Relaxed point defects in BaBeO2 (Fmmm)

Each is one defect in a periodic cell, named by the atoms that it adds and removes. Nearby atoms may have rearranged, and its site needn't be the most stable one. Unless it was free, the lattice is the bulk crystal's, which may come from another functional.

One interstitial Au atom (AuBa12Be12O24, charge +3), relaxed in r2SCAN:
49
Lattice="5.7824 -3.0961 7.1553 -5.7824 -3.0961 7.1553 -2.8912 -9.2882 0" pbc="T T T"
Ba 0.231 -3.079 1.804
O -3.058 -9.238 2.029
Ba -2.721 -6.138 2.143
O -0.005 -5.777 2.527
O 0.479 -9.261 4.087
O -5.538 -9.177 4.767
Ba -3.073 -2.78 4.829
Ba -2.859 -9.21 4.918
O -2.826 -6.597 4.877
Ba 0.023 -6.194 5.08
Ba 1.988 -3.181 5.451
Be 0.296 -9.349 5.633
O -0.651 -3.337 5.675
Be 3.091 -5.868 6.048
Be -5.529 -9.173 6.266
Be -2.824 -6.409 6.419
O -0.817 -10.012 6.461
O -5.051 -3.027 6.526
O 1.127 -8.6 6.749
O 4.136 -3.04 6.812
O 4.255 -6.455 6.934
O 2.063 -5.356 7.133
O -4.526 -8.502 7.234
Be -0.563 -3.354 7.162
O -6.599 -9.79 7.251
O -3.647 -5.381 7.26
O -1.771 -6.941 7.455
Be 0.113 -9.459 7.618
Be 2.545 -12.315 7.67
Be 3.166 -6.08 8.005
O -2.673 -11.761 8.22
Be -5.619 -9.06 8.22
Be -2.406 -5.65 8.241
O -1.212 -4.426 8.235
Ba -6.271 -12.152 8.636
Ba 0.41 -6.687 8.804
Be -3.087 -12.882 9.142
O 0.137 -9.523 9.14
Ba -2.656 -9.053 9.104
Ba -0.067 -12.255 9.201
O 3.115 -6.473 9.446
O -3.066 -5.738 9.917
O -2.473 -13.376 10.465
Au -1.479 -4.903 10.878
O -0.571 -6.669 11.34
O -2.912 -9.19 11.758
Ba 0.273 -9.205 12.134
Ba -2.493 -11.815 12.509
Be -0.542 -6.247 12.857
